Relaxed structures from a DFT study of N at the coincidence interface of Ru(0001) with Ti(0001)

They can include metastable forms and reference structures, such as a clean host or a free molecule. Learned potentials proposed many of the starting structures, and made any amorphous part.

A periodic cell (NRu96Ti52), relaxed in r2SCAN with the first 29 atoms held:
149
Lattice="10.8168 0 0 -5.4084 9.3676 0 -5.4084 3.1225 21.8611" pbc="T T T"
Ti -4.581 6.018 18.827
Ti 5.49 3.174 18.908
Ti -2.504 3.744 18.884
Ti 0.239 4.628 18.886
Ti 3.228 5.356 18.884
Ti -1.746 6.794 18.908
Ti 1.175 7.486 18.897
Ti -6.671 8.085 18.908
Ti -3.651 8.953 18.884
Ti -0.779 9.666 18.897
Ti -8.731 10.269 18.897
Ti -5.787 10.888 18.886
Ti -2.787 11.906 18.886
Ru 3.575 4.398 21.034
Ru -4.574 4.484 21.018
Ru -1.848 4.523 21.034
Ru -5.912 6.779 21.018
Ru -3.257 6.791 21.018
Ru -0.455 6.775 21.002
Ru 2.245 6.794 21.012
Ru -4.653 9.132 21.034
Ru -1.913 9.085 21.012
Ru 0.827 9.14 21.046
Ru -7.3 9.213 21.002
Ru -0.58 11.433 21.002
Ru -8.667 11.541 21.012
Ru 0.93 4.431 21.095
Ru -3.303 11.407 21.095
Ru -5.962 11.584 21.095
Ru -0.519 2.089 1.321
Ru 2.186 2.091 1.32
Ru 4.909 2.094 1.339
Ru 7.617 2.099 1.346
Ru 0.83 4.436 1.318
Ru 3.55 4.414 1.307
Ru 6.259 4.43 1.305
Ru -1.863 4.453 1.308
Ru 2.18 6.749 1.343
Ru -3.231 6.789 1.309
Ru -0.533 6.792 1.337
Ru 4.879 6.758 1.306
Ru -4.599 9.112 1.307
Ru -1.894 9.132 1.347
Ru 3.528 9.095 1.338
Ru 0.83 9.117 1.36
Ru 0.837 1.293 3.428
Ru 3.536 1.303 3.437
Ru 6.25 1.303 3.445
Ru 8.959 1.288 3.423
Ru -0.514 3.634 3.43
Ru 2.186 3.633 3.43
Ru 4.898 3.638 3.428
Ru 7.607 3.64 3.431
Ru -1.872 5.975 3.423
Ru 0.83 5.968 3.437
Ru 3.541 5.963 3.427
Ru 6.248 5.97 3.432
Ru -3.229 8.318 3.427
Ru -0.529 8.319 3.45
Ru 2.191 8.306 3.443
Ru 4.894 8.307 3.424
Ru 4.889 2.042 5.592
Ru 7.597 2.049 5.578
Ru -0.505 2.055 5.584
Ru 2.186 2.052 5.593
Ru -1.858 4.39 5.577
Ru 0.835 4.392 5.593
Ru 3.534 4.393 5.572
Ru 6.253 4.379 5.569
Ru -3.201 6.731 5.576
Ru -0.507 6.736 5.587
Ru 2.192 6.74 5.585
Ru 4.904 6.732 5.56
Ru -4.555 9.085 5.559
Ru -1.866 9.076 5.587
Ru 0.835 9.084 5.564
Ru 3.547 9.076 5.571
Ru 3.53 1.243 7.709
Ru -1.863 1.262 7.656
Ru 0.844 1.25 7.718
Ru 6.235 1.262 7.717
Ru -3.214 3.572 7.698
Ru -0.507 3.592 7.723
Ru 2.192 3.605 7.693
Ru 4.872 3.597 7.672
Ru -4.547 5.918 7.666
Ru -1.838 5.927 7.689
Ru 0.863 5.949 7.699
Ru 3.561 5.954 7.665
Ru -5.88 8.268 7.658
Ru -3.202 8.258 7.678
Ru -0.507 8.278 7.705
Ru 2.187 8.291 7.68
Ru 3.605 8.955 9.729
Ru 6.209 4.297 9.79
Ru 3.499 4.438 9.814
Ru -3.169 6.597 9.849
Ru 4.996 6.704 9.788
Ru -4.51 9.022 9.847
Ru 0.823 9.058 9.834
Ru -0.46 2.032 9.857
Ru 4.819 2.032 9.855
Ru 7.572 2.011 9.878
Ru 2.154 2.061 9.877
Ru -1.886 4.299 9.884
Ru 0.832 4.364 9.877
Ru -0.461 6.696 9.855
Ru 2.257 6.782 9.854
Ru -1.872 9.003 9.857
N -7.206 10.419 11.057
Ti 3.81 3.724 12.013
Ti -4.133 4.745 12.018
Ti -1.298 5.4 11.961
Ti 1.537 5.932 11.996
Ti 4.332 6.754 12.017
Ti -3.434 7.606 11.979
Ti -0.456 8.209 11.961
Ti 2.391 8.97 12.002
Ti -5.558 9.681 12.048
Ti -2.495 10.338 11.975
Ti 0.461 11.066 12.02
Ti 0.812 3.113 12.084
Ti -2.097 2.55 12.264
Ti 2.488 2.596 14.325
Ti 5.439 3.326 14.295
Ti 0.321 4.744 14.326
Ti 3.264 5.426 14.291
Ti -4.649 6.238 14.282
Ti -1.701 6.955 14.26
Ti 1.221 7.622 14.279
Ti -6.721 8.359 14.303
Ti -3.777 9.106 14.313
Ti -0.866 9.819 14.274
Ti -2.548 4.154 14.375
Ti 2.02 10.48 14.375
Ti -5.791 11.238 14.391
Ti 0.833 2.992 16.648
Ti 3.783 3.714 16.584
Ti -4.169 4.421 16.589
Ti -1.296 5.202 16.596
Ti 1.637 5.851 16.6
Ti -6.289 6.568 16.569
Ti -3.345 7.329 16.564
Ti -0.436 8.037 16.606
Ti 2.481 8.716 16.628
Ti -5.444 9.398 16.6
Ti -2.532 10.197 16.605
Ti 0.382 10.92 16.623
Ti -7.488 11.644 16.61

A periodic cell (NRu95Ti52), relaxed in r2SCAN with the first 29 atoms held:
148
Lattice="10.8168 0 0 -5.4084 9.3676 0 -5.4084 3.1225 21.8611" pbc="T T T"
Ti -4.581 6.018 18.827
Ti 5.49 3.174 18.908
Ti -2.504 3.744 18.884
Ti 0.239 4.628 18.886
Ti 3.228 5.356 18.884
Ti -1.746 6.794 18.908
Ti 1.175 7.486 18.897
Ti -6.671 8.085 18.908
Ti -3.651 8.953 18.884
Ti -0.779 9.666 18.897
Ti -8.731 10.269 18.897
Ti -5.787 10.888 18.886
Ti -2.787 11.906 18.886
Ru 3.575 4.398 21.034
Ru -4.574 4.484 21.018
Ru -1.848 4.523 21.034
Ru -5.912 6.779 21.018
Ru -3.257 6.791 21.018
Ru -0.455 6.775 21.002
Ru 2.245 6.794 21.012
Ru -4.653 9.132 21.034
Ru -1.913 9.085 21.012
Ru 0.827 9.14 21.046
Ru -7.3 9.213 21.002
Ru -0.58 11.433 21.002
Ru -8.667 11.541 21.012
Ru 0.93 4.431 21.095
Ru -3.303 11.407 21.095
Ru -5.962 11.584 21.095
Ru -0.527 2.102 1.321
Ru 2.178 2.103 1.325
Ru 4.902 2.107 1.345
Ru 7.609 2.113 1.348
Ru 0.824 4.447 1.322
Ru 3.542 4.428 1.313
Ru 6.25 4.444 1.311
Ru -1.872 4.467 1.31
Ru -3.24 6.803 1.311
Ru -0.54 6.805 1.339
Ru 2.174 6.762 1.347
Ru 4.87 6.772 1.307
Ru -4.607 9.125 1.31
Ru 3.521 9.109 1.349
Ru -1.901 9.144 1.351
Ru 0.824 9.132 1.362
Ru 0.822 1.312 3.445
Ru 3.524 1.323 3.442
Ru 8.944 1.313 3.429
Ru -0.528 3.656 3.432
Ru 2.174 3.657 3.435
Ru 4.884 3.662 3.436
Ru 7.59 3.665 3.434
Ru -1.888 5.997 3.426
Ru 0.818 5.989 3.441
Ru 3.527 5.987 3.445
Ru 6.229 5.995 3.44
Ru -3.246 8.342 3.434
Ru 2.176 8.328 3.449
Ru 4.88 8.331 3.429
Ru 6.236 1.323 3.463
Ru -0.541 8.342 3.454
Ru -0.533 2.085 5.588
Ru 2.17 2.086 5.598
Ru 4.871 2.078 5.6
Ru 7.585 2.087 5.591
Ru -1.884 4.415 5.581
Ru 0.82 4.421 5.595
Ru 3.516 4.429 5.591
Ru 6.226 4.416 5.585
Ru -3.227 6.759 5.576
Ru -0.525 6.763 5.586
Ru 2.173 6.776 5.6
Ru 4.876 6.781 5.577
Ru -4.585 9.11 5.586
Ru -1.884 9.112 5.591
Ru 0.822 9.115 5.586
Ru 3.525 9.118 5.582
Ru -1.899 1.274 7.674
Ru 0.828 1.292 7.718
Ru 3.515 1.279 7.711
Ru 6.222 1.309 7.729
Ru -3.259 3.62 7.724
Ru -0.53 3.634 7.718
Ru 2.175 3.647 7.704
Ru 4.848 3.636 7.689
Ru -4.584 5.974 7.681
Ru -1.865 5.958 7.68
Ru 0.825 5.981 7.697
Ru 3.539 6.009 7.697
Ru -3.217 8.292 7.674
Ru -0.546 8.299 7.688
Ru -5.964 8.363 7.689
Ru 2.204 8.357 7.697
Ru -0.474 2.051 9.815
Ru 6.125 4.43 9.816
Ru -3.195 6.62 9.836
Ru 2.211 6.804 9.838
Ru 4.939 6.869 9.8
Ru -4.469 9.072 9.812
Ru 0.747 9.11 9.79
Ru 7.566 2.035 9.911
Ru 2.147 2.096 9.886
Ru 4.826 2.067 9.875
Ru -1.899 4.333 9.884
Ru 0.801 4.403 9.876
Ru 3.465 4.495 9.868
Ru -0.5 6.719 9.861
Ru -1.885 9.025 9.878
N -7.158 10.36 10.912
Ti 2.576 8.808 11.435
Ti -5.508 9.571 11.904
Ti 3.917 3.599 12.007
Ti -3.973 4.467 12.021
Ti -1.222 5.312 11.981
Ti 1.645 5.821 11.982
Ti 4.491 6.465 12.03
Ti -3.368 7.488 11.995
Ti -0.37 8.124 11.973
Ti -2.474 10.255 11.985
Ti 0.508 10.889 12.008
Ti 0.9 3.049 12.07
Ti -1.979 2.392 12.255
Ti 1.339 7.562 14.211
Ti -6.67 8.308 14.205
Ti 2.549 2.518 14.328
Ti 5.509 3.223 14.287
Ti 0.375 4.671 14.323
Ti 3.297 5.316 14.315
Ti -4.552 6.096 14.288
Ti -1.627 6.859 14.269
Ti -3.765 8.994 14.293
Ti -0.845 9.732 14.291
Ti 2.071 10.335 14.29
Ti -2.465 4.037 14.381
Ti -5.697 11.119 14.362
Ti -6.262 6.549 16.54
Ti 0.857 2.958 16.637
Ti 3.82 3.66 16.578
Ti -4.142 4.372 16.593
Ti -1.272 5.154 16.602
Ti 1.649 5.82 16.595
Ti -3.301 7.292 16.56
Ti -0.384 7.984 16.595
Ti 2.516 8.672 16.568
Ti -5.421 9.338 16.578
Ti -2.524 10.151 16.598
Ti 0.429 10.877 16.612
Ti -7.468 11.573 16.581

A slab (NRu96Ti52, net moment 13.1 μB), relaxed in r2SCAN with the first 29 atoms held:
149
Lattice="10.8168 0 0 -5.4084 9.3676 0 0 0 32.56" pbc="T T F"
Ti 4.628 0.299 13.322
Ti 7.493 0.902 13.322
Ti -0.381 1.521 13.312
Ti 2.62 2.539 13.312
Ti 5.489 3.175 13.334
Ti 8.312 3.745 13.309
Ti 0.238 4.629 13.312
Ti 3.227 5.357 13.309
Ti 6.235 6.019 13.253
Ti -1.747 6.795 13.334
Ti 1.174 7.487 13.322
Ti 4.145 8.086 13.334
Ti -3.652 8.955 13.309
Ru 4.827 2.066 15.428
Ru 7.557 2.175 15.438
Ru 6.242 4.485 15.444
Ru -3.258 6.792 15.444
Ru -0.456 6.776 15.428
Ru 2.244 6.795 15.438
Ru 4.903 6.78 15.444
Ru -1.915 9.086 15.438
Ru 3.516 9.214 15.428
Ru 2.104 2.04 15.521
Ru -0.555 2.217 15.521
Ru 0.929 4.432 15.521
Ru 3.573 4.399 15.46
Ru -1.849 4.524 15.46
Ru -4.655 9.133 15.46
Ru 0.826 9.141 15.472
Ti -0.148 0.315 6.309
N -0.587 2.298 6.304
Ti 2.961 0.726 6.504
Ti 8.278 2.122 6.541
Ti 1.262 2.955 6.538
Ti 3.955 3.689 6.493
Ti 6.753 4.541 6.544
Ti 1.649 5.83 6.495
Ti 4.623 6.641 6.497
Ti -0.418 7.821 6.497
Ti 2.442 8.611 6.521
Ti -1.045 4.403 6.616
Ti 5.671 1.268 6.676
Ti -3.392 7.298 6.678
Ti -0.476 1.947 8.521
Ti 3.33 5.355 8.611
Ti -1.61 6.592 8.616
Ti 4.206 8.318 8.617
Ti -3.888 9.133 8.626
Ti 4.429 0.047 8.74
Ti 2.728 2.401 8.745
Ti 5.525 3.15 8.666
Ti 1.267 7.46 8.708
Ti 7.45 0.874 8.794
Ti 8.254 3.89 8.764
Ti 0.547 4.611 8.763
Ti 6.132 6.03 8.755
Ti -3.294 7.293 10.932
Ti 10.765 0.012 10.982
Ti 5.777 1.465 11.037
Ti 8.767 2.168 11.027
Ti 0.833 2.856 11.04
Ti 3.827 3.688 11.018
Ti 6.677 4.317 11.045
Ti -1.283 5.089 11.026
Ti 4.516 6.522 11.019
Ti 2.897 0.745 11.074
Ti 1.68 5.752 11.066
Ti -0.425 7.886 11.06
Ti 2.499 8.615 11.079
Ru 2.172 0.527 17.63
Ru 4.87 0.539 17.596
Ru 7.577 0.571 17.597
Ru 10.275 0.572 17.625
Ru 0.825 2.896 17.649
Ru 3.521 2.876 17.624
Ru 6.21 2.893 17.599
Ru 8.916 2.914 17.631
Ru -0.506 5.241 17.625
Ru 2.204 5.249 17.631
Ru 4.882 5.237 17.608
Ru 7.587 5.24 17.608
Ru -1.865 7.561 17.599
Ru 0.843 7.579 17.596
Ru 3.538 7.602 17.598
Ru 6.231 7.581 17.608
Ru -0.539 2.119 19.729
Ru 2.18 2.103 19.728
Ru 4.882 2.107 19.71
Ru 7.574 2.12 19.715
Ru -1.88 4.468 19.721
Ru 0.835 4.465 19.728
Ru 3.539 4.452 19.72
Ru 6.234 4.457 19.716
Ru -3.231 6.8 19.716
Ru -0.52 6.804 19.71
Ru 2.187 6.807 19.715
Ru 4.88 6.799 19.716
Ru -4.593 9.135 19.72
Ru -1.878 9.129 19.715
Ru 0.825 9.141 19.712
Ru 3.521 9.145 19.711
Ru 2.175 0.552 21.87
Ru 4.879 0.552 21.863
Ru 7.582 0.558 21.863
Ru 10.288 0.556 21.87
Ru 0.824 2.897 21.865
Ru 3.527 2.896 21.87
Ru 6.229 2.899 21.871
Ru 8.934 2.899 21.871
Ru -0.527 5.239 21.87
Ru 2.179 5.24 21.871
Ru 4.88 5.24 21.871
Ru 7.583 5.238 21.871
Ru -1.881 7.578 21.871
Ru 0.826 7.582 21.863
Ru 3.531 7.583 21.87
Ru 6.233 7.58 21.871
Ru -0.53 2.116 24.013
Ru 2.175 2.115 24.013
Ru 4.88 2.114 24.009
Ru 7.583 2.116 24.01
Ru -1.88 4.459 24.013
Ru 0.824 4.458 24.012
Ru 3.528 4.456 24.014
Ru 6.232 4.458 24.014
Ru -3.233 6.8 24.014
Ru -0.528 6.801 24.009
Ru 2.176 6.8 24.01
Ru 4.879 6.799 24.014
Ru -4.587 9.141 24.014
Ru -1.88 9.141 24.01
Ru 0.823 9.142 24.01
Ru 3.526 9.142 24.009
Ru 2.175 0.555 26.056
Ru 4.882 0.555 26.055
Ru 7.583 0.553 26.056
Ru 10.288 0.555 26.057
Ru 0.824 2.897 26.054
Ru 3.528 2.896 26.057
Ru 6.235 2.895 26.057
Ru 8.937 2.898 26.056
Ru -0.527 5.24 26.057
Ru 2.176 5.238 26.056
Ru 4.881 5.238 26.057
Ru 7.585 5.24 26.057
Ru -1.88 7.583 26.057
Ru 0.823 7.583 26.055
Ru 3.526 7.58 26.057
Ru 6.231 7.581 26.057

A slab (NRu96Ti52, net moment 13 μB), relaxed in r2SCAN with the first 29 atoms held:
149
Lattice="10.8168 0 0 -5.4084 9.3676 0 0 0 32.56" pbc="T T F"
Ti 4.628 0.299 13.322
Ti 7.493 0.902 13.322
Ti -0.381 1.521 13.312
Ti 2.62 2.539 13.312
Ti 5.489 3.175 13.334
Ti 8.312 3.745 13.309
Ti 0.238 4.629 13.312
Ti 3.227 5.357 13.309
Ti 6.235 6.019 13.253
Ti -1.747 6.795 13.334
Ti 1.174 7.487 13.322
Ti 4.145 8.086 13.334
Ti -3.652 8.955 13.309
Ru 4.827 2.066 15.428
Ru 7.557 2.175 15.438
Ru 6.242 4.485 15.444
Ru -3.258 6.792 15.444
Ru -0.456 6.776 15.428
Ru 2.244 6.795 15.438
Ru 4.903 6.78 15.444
Ru -1.915 9.086 15.438
Ru 3.516 9.214 15.428
Ru 2.104 2.04 15.521
Ru -0.555 2.217 15.521
Ru 0.929 4.432 15.521
Ru 3.573 4.399 15.46
Ru -1.849 4.524 15.46
Ru -4.655 9.133 15.46
Ru 0.826 9.141 15.472
N -0.416 1.696 6.139
Ti 8.604 2.209 6.399
Ti 0.931 2.993 6.401
Ti 5.433 9.247 6.381
Ti 5.796 1.447 6.511
Ti 3.754 3.632 6.506
Ti 6.634 4.341 6.509
Ti 1.662 5.806 6.511
Ti 4.579 6.474 6.509
Ti -3.311 7.2 6.49
Ti -0.42 7.946 6.502
Ti 2.952 0.708 6.633
Ti -1.237 5.115 6.622
Ti 2.431 8.644 6.623
Ti -0.406 1.689 8.551
Ti 4.654 0.234 8.714
Ti 7.498 1.035 8.708
Ti 2.474 2.456 8.706
Ti 5.38 3.131 8.667
Ti 8.303 3.828 8.687
Ti 0.449 4.529 8.714
Ti 3.325 5.317 8.668
Ti 6.257 6.01 8.662
Ti -1.698 6.825 8.697
Ti 1.186 7.395 8.713
Ti 4.182 8.185 8.681
Ti -3.814 8.879 8.69
Ti 10.778 0.004 10.994
Ti 2.917 0.746 11.038
Ti 8.793 2.173 11.017
Ti 0.802 2.857 11.038
Ti 3.788 3.641 11.028
Ti 6.677 4.316 11.017
Ti -1.298 5.115 11.019
Ti 4.553 6.484 11.014
Ti -3.35 7.249 11.023
Ti 5.831 1.481 11.062
Ti 1.658 5.747 11.052
Ti -0.436 7.942 11.074
Ti 2.48 8.636 11.05
Ru 2.172 0.527 17.631
Ru 4.87 0.539 17.597
Ru 7.576 0.571 17.597
Ru 10.275 0.572 17.626
Ru 0.825 2.896 17.649
Ru 3.521 2.876 17.625
Ru 6.209 2.894 17.598
Ru 8.915 2.915 17.631
Ru -0.505 5.242 17.625
Ru 2.204 5.249 17.631
Ru 4.882 5.237 17.608
Ru 7.587 5.241 17.608
Ru -1.865 7.561 17.599
Ru 0.843 7.58 17.596
Ru 3.538 7.603 17.598
Ru 6.231 7.581 17.608
Ru -0.539 2.12 19.729
Ru 2.179 2.103 19.728
Ru 4.882 2.107 19.71
Ru 7.574 2.121 19.715
Ru -1.88 4.468 19.721
Ru 0.834 4.465 19.728
Ru 3.538 4.452 19.72
Ru 6.234 4.457 19.716
Ru -3.231 6.8 19.716
Ru -0.52 6.804 19.71
Ru 2.187 6.807 19.715
Ru 4.88 6.799 19.716
Ru -4.593 9.136 19.72
Ru -1.878 9.129 19.715
Ru 0.825 9.141 19.712
Ru 3.521 9.145 19.711
Ru 2.174 0.552 21.871
Ru 4.878 0.553 21.863
Ru 7.582 0.558 21.863
Ru 10.287 0.556 21.87
Ru 0.823 2.897 21.865
Ru 3.527 2.897 21.87
Ru 6.228 2.899 21.87
Ru 8.934 2.899 21.871
Ru -0.527 5.239 21.87
Ru 2.178 5.24 21.871
Ru 4.88 5.24 21.871
Ru 7.583 5.239 21.871
Ru -1.881 7.578 21.871
Ru 0.826 7.582 21.863
Ru 3.53 7.583 21.87
Ru 6.233 7.58 21.871
Ru -0.53 2.116 24.013
Ru 2.175 2.115 24.013
Ru 4.88 2.114 24.009
Ru 7.582 2.116 24.01
Ru -1.88 4.459 24.013
Ru 0.824 4.458 24.013
Ru 3.528 4.456 24.014
Ru 6.232 4.458 24.014
Ru -3.233 6.8 24.014
Ru -0.528 6.801 24.009
Ru 2.176 6.8 24.01
Ru 4.879 6.799 24.014
Ru -4.587 9.142 24.013
Ru -1.881 9.141 24.01
Ru 0.823 9.142 24.01
Ru 3.525 9.142 24.009
Ru 2.175 0.555 26.056
Ru 4.882 0.555 26.055
Ru 7.583 0.554 26.056
Ru 10.287 0.556 26.057
Ru 0.824 2.897 26.054
Ru 3.528 2.896 26.057
Ru 6.234 2.896 26.057
Ru 8.937 2.898 26.056
Ru -0.527 5.24 26.057
Ru 2.176 5.238 26.056
Ru 4.881 5.238 26.057
Ru 7.585 5.24 26.057
Ru -1.88 7.583 26.057
Ru 0.823 7.583 26.055
Ru 3.526 7.58 26.057
Ru 6.231 7.581 26.057

A slab (NRu96Ti52, net moment 12.4 μB), relaxed in r2SCAN with the first 29 atoms held:
149
Lattice="10.8168 0 0 -5.4084 9.3676 0 0 0 32.56" pbc="T T F"
Ti 4.628 0.299 13.322
Ti 7.493 0.902 13.322
Ti -0.381 1.521 13.312
Ti 2.62 2.539 13.312
Ti 5.489 3.175 13.334
Ti 8.312 3.745 13.309
Ti 0.238 4.629 13.312
Ti 3.227 5.357 13.309
Ti 6.235 6.019 13.253
Ti -1.747 6.795 13.334
Ti 1.174 7.487 13.322
Ti 4.145 8.086 13.334
Ti -3.652 8.955 13.309
Ru 4.827 2.066 15.428
Ru 7.557 2.175 15.438
Ru 6.242 4.485 15.444
Ru -3.258 6.792 15.444
Ru -0.456 6.776 15.428
Ru 2.244 6.795 15.438
Ru 4.903 6.78 15.444
Ru -1.915 9.086 15.438
Ru 3.516 9.214 15.428
Ru 2.104 2.04 15.521
Ru -0.555 2.217 15.521
Ru 0.929 4.432 15.521
Ru 3.573 4.399 15.46
Ru -1.849 4.524 15.46
Ru -4.655 9.133 15.46
Ru 0.826 9.141 15.472
N 4.985 4.822 5.455
Ti 3.778 3.663 6.35
Ti 6.59 4.357 6.354
Ti 4.586 6.445 6.354
Ti 0.013 0.019 6.513
Ti 2.921 0.761 6.524
Ti 8.726 2.154 6.529
Ti 0.817 2.918 6.524
Ti -1.266 5.061 6.507
Ti -0.423 7.952 6.527
Ti 2.487 8.645 6.523
Ti 5.839 1.402 6.598
Ti 1.59 5.793 6.606
Ti -3.295 7.263 6.584
Ti 8.276 3.861 8.643
Ti 4.171 8.155 8.644
Ti 4.529 0.23 8.715
Ti 7.526 0.961 8.716
Ti -0.408 1.694 8.685
Ti 2.502 2.46 8.664
Ti 5.389 3.153 8.654
Ti 0.36 4.536 8.72
Ti 3.337 5.299 8.656
Ti 6.224 6.008 8.651
Ti -1.623 6.713 8.693
Ti 1.236 7.511 8.716
Ti -3.754 8.947 8.697
Ti 8.76 2.194 11.047
Ti 3.786 3.634 10.997
Ti 6.674 4.322 10.989
Ti -1.311 5.086 11.033
Ti 1.639 5.764 11.042
Ti 4.544 6.484 10.99
Ti -3.332 7.257 11.01
Ti 5.372 9.325 11.027
Ti 2.895 0.772 11.055
Ti 5.83 1.465 11.052
Ti 0.839 2.881 11.075
Ti -0.44 7.942 11.069
Ti 2.509 8.643 11.064
Ru 2.172 0.527 17.63
Ru 4.87 0.539 17.597
Ru 7.576 0.572 17.596
Ru 10.275 0.572 17.625
Ru 0.825 2.896 17.649
Ru 3.521 2.876 17.625
Ru 6.209 2.894 17.598
Ru 8.915 2.915 17.63
Ru -0.505 5.242 17.624
Ru 2.203 5.25 17.63
Ru 4.881 5.237 17.609
Ru 7.587 5.241 17.609
Ru -1.865 7.561 17.598
Ru 0.843 7.58 17.596
Ru 3.538 7.603 17.598
Ru 6.231 7.582 17.608
Ru -0.539 2.12 19.728
Ru 2.179 2.103 19.728
Ru 4.882 2.107 19.71
Ru 7.574 2.121 19.715
Ru -1.88 4.468 19.72
Ru 0.834 4.465 19.728
Ru 3.538 4.453 19.72
Ru 6.234 4.457 19.716
Ru -3.231 6.8 19.716
Ru -0.52 6.804 19.71
Ru 2.187 6.807 19.715
Ru 4.88 6.8 19.716
Ru -4.593 9.136 19.72
Ru -1.878 9.129 19.714
Ru 0.825 9.141 19.712
Ru 3.521 9.145 19.71
Ru 2.174 0.553 21.87
Ru 4.878 0.553 21.863
Ru 7.582 0.558 21.863
Ru 10.287 0.556 21.87
Ru 0.823 2.897 21.865
Ru 3.527 2.897 21.87
Ru 6.228 2.899 21.87
Ru 8.934 2.899 21.87
Ru -0.528 5.239 21.87
Ru 2.178 5.24 21.871
Ru 4.88 5.24 21.871
Ru 7.582 5.239 21.871
Ru -1.881 7.578 21.871
Ru 0.826 7.582 21.863
Ru 3.53 7.583 21.87
Ru 6.233 7.58 21.871
Ru -0.53 2.116 24.012
Ru 2.175 2.115 24.013
Ru 4.88 2.114 24.009
Ru 7.582 2.116 24.01
Ru -1.881 4.459 24.013
Ru 0.823 4.458 24.013
Ru 3.528 4.456 24.014
Ru 6.231 4.458 24.014
Ru -3.233 6.8 24.014
Ru -0.528 6.801 24.009
Ru 2.175 6.8 24.01
Ru 4.879 6.799 24.014
Ru -4.587 9.142 24.013
Ru -1.881 9.141 24.01
Ru 0.823 9.142 24.01
Ru 3.525 9.142 24.009
Ru 2.174 0.555 26.056
Ru 4.882 0.555 26.055
Ru 7.583 0.554 26.056
Ru 10.287 0.555 26.056
Ru 0.824 2.897 26.054
Ru 3.528 2.896 26.057
Ru 6.234 2.896 26.057
Ru 8.937 2.898 26.056
Ru -0.527 5.24 26.057
Ru 2.176 5.238 26.056
Ru 4.881 5.238 26.057
Ru 7.585 5.24 26.057
Ru -1.88 7.584 26.057
Ru 0.823 7.583 26.055
Ru 3.525 7.58 26.057
Ru 6.23 7.581 26.056
